Relaxed structures: Fddd Sc2Se3(111) on R-3m CaCN2(01-12)

1 cell of Sc2Se3(111) on 4 of CaCN2(01-12), with [1-10] along [20-2-1]; the film is strained by +2.4% and −2.7% in the plane and +0.1% along its normal. The learned potential PET-MAD placed the film on the substrate, for up to three pairs of terminations. DFT then relaxed up to 6 Å on each side of the interface, with the rest of the substrate held and the rest of the film rigid, and the same atoms of each slab alone.

The interface (28 C, 28 Ca, 56 N, 32 Sc and 48 Se atoms), relaxed in r2SCAN+rVV10:
192
Lattice="3.6669 5.3789 0 -11.0007 5.3789 0 0 0 57.6" pbc="T T F"
N -1.832 1.681 6.524
N -9.165 7.06 6.524
N -5.499 7.06 6.524
N -1.832 7.06 6.524
C -9.165 5.9 6.889
C -5.498 5.9 6.889
C -1.831 5.9 6.889
C 1.836 5.9 6.889
Ca -3.664 3.148 6.966
Ca 0.003 3.148 6.966
Ca -7.33 8.527 6.966
Ca -3.664 8.527 6.966
N -9.164 4.724 7.279
N -5.497 4.724 7.279
N -1.83 4.724 7.279
N 1.837 4.724 7.279
N -3.667 2.965 9.366
N 0 2.965 9.366
N -7.334 8.344 9.366
N -3.667 8.344 9.366
C -3.667 1.831 9.827
C 0 1.831 9.827
Ca -9.165 4.524 9.786
Ca -5.499 4.524 9.786
Ca -1.832 4.524 9.786
Ca 1.835 4.524 9.786
C -7.334 7.21 9.827
C -3.667 7.21 9.827
N 0.001 0.696 10.288
N -7.333 6.075 10.288
N -3.666 6.075 10.288
N 0.001 6.075 10.288
N -5.5 4.2 12.246
N -1.833 4.2 12.246
N 1.833 4.2 12.246
N -5.5 9.579 12.246
Ca 0 0.379 12.731
C -5.5 3.069 12.731
C -1.834 3.069 12.731
C 1.833 3.069 12.731
Ca -7.334 5.758 12.731
Ca -3.667 5.758 12.731
Ca 0 5.758 12.731
C -5.5 8.448 12.731
N -1.833 1.938 13.215
N -9.167 7.317 13.215
N -5.5 7.317 13.215
N -1.834 7.317 13.215
N 0 0.071 15.166
N -7.334 5.449 15.166
N -3.667 5.449 15.166
N 0 5.449 15.166
Ca -1.834 1.629 15.65
C -7.334 4.319 15.65
C -3.667 4.319 15.65
C 0 4.319 15.65
Ca -9.167 7.008 15.65
Ca -5.5 7.008 15.65
Ca -1.834 7.008 15.65
C -7.334 9.697 15.65
N -3.667 3.188 16.134
N 0 3.188 16.134
N -7.334 8.567 16.134
N -3.667 8.567 16.134
N -1.833 1.321 18.085
N -9.167 6.699 18.085
N -5.5 6.699 18.085
N -1.833 6.699 18.085
Ca -3.667 2.879 18.569
Ca 0 2.879 18.569
C -9.167 5.569 18.569
C -5.5 5.569 18.569
C -1.834 5.569 18.569
C 1.833 5.568 18.569
Ca -7.334 8.258 18.569
Ca -3.667 8.258 18.569
N -5.5 4.438 19.053
N -1.834 4.438 19.053
N 1.833 4.438 19.053
N -5.5 9.817 19.053
N -3.642 2.548 21.013
N 0.03 2.574 21.036
N -3.654 7.94 20.987
N -7.401 7.989 20.999
C -7.406 6.815 21.358
C -3.632 6.792 21.425
C 0.015 1.447 21.52
Ca -5.481 4.122 21.451
Ca -1.819 4.134 21.519
Ca 1.818 4.172 21.515
C 0.017 6.811 21.522
Ca -5.52 9.438 21.492
N -7.411 5.649 21.728
N -3.613 5.651 21.869
N 0.004 0.319 22.012
N 0.011 5.694 22.036
N -5.472 7.163 23.759
N -5.546 3.951 23.883
N -1.846 4.012 23.985
C -5.484 8.352 23.991
N 1.841 3.876 24.149
Ca -7.257 5.61 24.108
N -5.504 9.585 24.133
C -1.855 2.826 24.331
Ca -3.741 5.548 24.34
Ca -0.041 0.228 24.413
C -5.588 2.816 24.372
Ca -0.097 5.604 24.495
N -1.863 1.651 24.659
C 1.865 2.811 24.732
N -1.957 7.07 24.847
N -9.109 7.083 25.306
Se -6.064 6.221 26.643
Se -3.251 3.902 27.303
Sc -8.484 6.669 27.296
Se 0.134 5.367 27.763
Se -0.08 1.551 28.249
Sc -5.57 4.491 28.4
Se -7.742 8.619 28.812
Sc -2.19 5.667 28.914
Sc -2.639 2.047 29.132
Se -8.124 4.813 29.247
Sc 0.768 3.642 29.732
Se -4.628 6.339 29.951
Se -5.082 2.51 30.2
Sc -10.546 5.273 30.295
Se -1.71 3.991 30.813
Sc -7.191 6.824 30.822
Se 1.665 5.644 31.259
Sc -4.176 4.509 31.845
Se -9.662 7.279 31.77
Se -6.352 8.847 32.319
Se -6.635 5.029 32.797
Sc 2.187 3.93 33.305
Se -3.301 6.6 33.338
Se -3.651 2.844 33.841
Sc -5.773 7.044 34.322
Se -0.264 4.356 34.364
Se -0.573 0.575 34.846
Sc -6.102 3.271 34.82
Sc -2.752 4.866 35.35
Se -8.256 7.595 35.305
Sc 0.63 6.401 35.825
Se -4.868 9.046 35.872
Se -5.22 5.312 36.328
Sc 0.309 2.613 36.355
Se -1.859 6.905 36.812
Sc -7.352 9.604 36.853
Se -2.143 3.046 37.333
Se 1.175 4.666 37.836
Sc -4.312 7.332 37.871
Se -10.159 6.24 38.377
Se -6.774 7.801 38.854
Sc -1.619 1.323 39.362
Se -7.108 3.993 39.395
Se -3.791 5.615 39.898
Se -0.404 7.128 40.422
Sc -5.913 9.816 40.379
Se -0.713 3.347 40.903
Sc -6.242 6.043 40.877
Se 2.604 4.987 41.362
Sc -2.892 7.638 41.407
Sc -3.177 3.794 41.883
Se -8.675 6.439 41.929
Sc 0.169 5.384 42.412
Se -5.36 8.084 42.385
Sc -0.158 1.617 42.91
Se -5.666 4.298 42.869
Se -2.283 5.818 43.39
Se -2.632 2.059 43.893
Sc -8.119 4.725 43.928
Se 0.702 3.632 44.434
Se -10.581 5.194 44.911
Sc -1.74 4.15 45.431
Se -7.259 6.76 45.449
Se -3.93 8.398 45.962
Se -4.214 4.686 46.394
Sc -9.745 7.214 46.376
Sc -6.364 8.787 46.896
Se -0.81 6.107 47.084
Se -1.254 2.33 47.394
Sc -6.704 5.012 47.5
Se 2.157 3.922 47.798
Sc -3.242 6.603 48.102
Sc -3.746 3.026 48.309
Se -9.23 5.482 48.438
Sc -0.341 4.17 49.002
Se -5.865 7.132 48.984
Se -6.063 3.3 49.419
Sc -8.408 7.599 49.662
Se -2.697 4.763 49.948
Se 0.773 3.113 51.065

The strained slab of Fddd Sc2Se3(111) alone (32 Sc and 48 Se atoms), relaxed in r2SCAN+rVV10:
80
Lattice="3.6669 5.3789 0 -11.0007 5.3789 0 0 0 38.4" pbc="T T F"
Se -6.698 5.522 6.747
Se -3.232 3.893 7.86
Sc -8.525 6.428 8.134
Se 0.129 5.348 8.393
Se -0.067 1.507 8.827
Sc -5.589 4.483 8.808
Se -7.707 8.535 9.379
Sc -2.193 5.628 9.504
Sc -2.686 2.044 9.706
Se -8.086 4.738 10.012
Sc 0.771 3.632 10.308
Se -4.673 6.319 10.42
Se -5.134 2.548 10.71
Sc -10.566 5.242 10.92
Se -1.721 3.96 11.412
Sc -7.182 6.814 11.438
Se 1.664 5.629 11.845
Sc -4.191 4.5 12.389
Se -9.674 7.273 12.364
Se -6.354 8.84 12.903
Se -6.636 5.022 13.38
Sc 2.186 3.922 13.888
Se -3.302 6.593 13.922
Se -3.653 2.836 14.424
Se -0.266 4.349 14.948
Sc -5.775 7.037 14.906
Se -0.575 0.568 15.429
Sc -6.103 3.264 15.404
Sc -2.754 4.859 15.933
Se -8.258 7.588 15.888
Sc 0.628 6.394 16.409
Se -4.869 9.039 16.456
Sc 0.307 2.605 16.938
Se -5.222 5.305 16.911
Se -1.861 6.897 17.395
Sc -7.353 9.596 17.437
Se -2.144 3.039 17.917
Se 1.174 4.659 18.419
Sc -4.314 7.325 18.455
Se -10.161 6.233 18.96
Se -6.776 7.794 19.437
Sc -1.621 1.315 19.945
Se -7.109 3.986 19.979
Se -3.793 5.608 20.481
Se -0.406 7.121 21.005
Sc -5.915 9.809 20.963
Se -0.715 3.34 21.486
Sc -6.243 6.036 21.461
Se 2.603 4.98 21.945
Sc -2.894 7.63 21.99
Sc -3.179 3.787 22.466
Se -8.676 6.432 22.513
Sc 0.167 5.377 22.995
Se -5.362 8.077 22.968
Sc -0.159 1.61 23.494
Se -5.668 4.29 23.452
Se -2.284 5.81 23.974
Se -2.633 2.052 24.477
Sc -8.12 4.718 24.512
Se 0.7 3.625 25.017
Se -10.583 5.187 25.494
Sc -1.742 4.143 26.015
Se -7.26 6.753 26.032
Se -3.931 8.39 26.545
Se -4.216 4.679 26.977
Sc -9.746 7.207 26.959
Sc -6.366 8.78 27.48
Se -0.812 6.1 27.668
Se -1.255 2.322 27.978
Sc -6.706 5.005 28.084
Se 2.156 3.915 28.381
Sc -3.244 6.596 28.686
Sc -3.748 3.019 28.892
Se -9.231 5.475 29.021
Sc -0.342 4.163 29.586
Se -5.866 7.125 29.567
Se -6.065 3.293 30.003
Sc -8.41 7.592 30.245
Se -2.699 4.755 30.531
Se 0.772 3.106 31.649
